Relaxed surfaces of BiAuO2 (P21/m)

Miller indices refer to the conventional cell with roughly a = 6.4 Å, b = 3.6 Å, c = 6.7 Å, beta = 116.1°. A slab's termination, or an adsorbate's site, needn't be the most stable one. Unless it was free, the lattice is the bulk crystal's, which may come from another functional.

A (001) slab (6 Au, 6 Bi and 12 O atoms), relaxed in r2SCAN:
24
Lattice="3.6122 0 0 0 6.4348 0 0 0 30.2321" pbc="T T F"
O 0.903 1.736 7.275
Bi 2.709 0.433 7.53
Au 0.903 3.638 7.936
O 0.903 5.564 8.574
O 2.709 0.951 9.597
Au 2.709 2.88 10.22
Bi 0.903 6.109 10.696
O 2.709 4.772 10.943
O 0.903 5.169 13.259
Bi 2.709 3.817 13.513
Au 0.903 0.629 13.98
O 0.903 2.548 14.615
O 2.709 4.408 15.617
Au 2.709 6.328 16.252
Bi 0.903 3.14 16.719
O 2.709 1.787 16.973
O 0.903 2.185 19.289
Bi 2.709 0.847 19.536
Au 0.903 4.076 20.012
O 0.903 6.005 20.635
O 2.709 1.393 21.658
Au 2.709 3.319 22.296
Bi 0.903 0.089 22.702
O 2.709 5.22 22.957
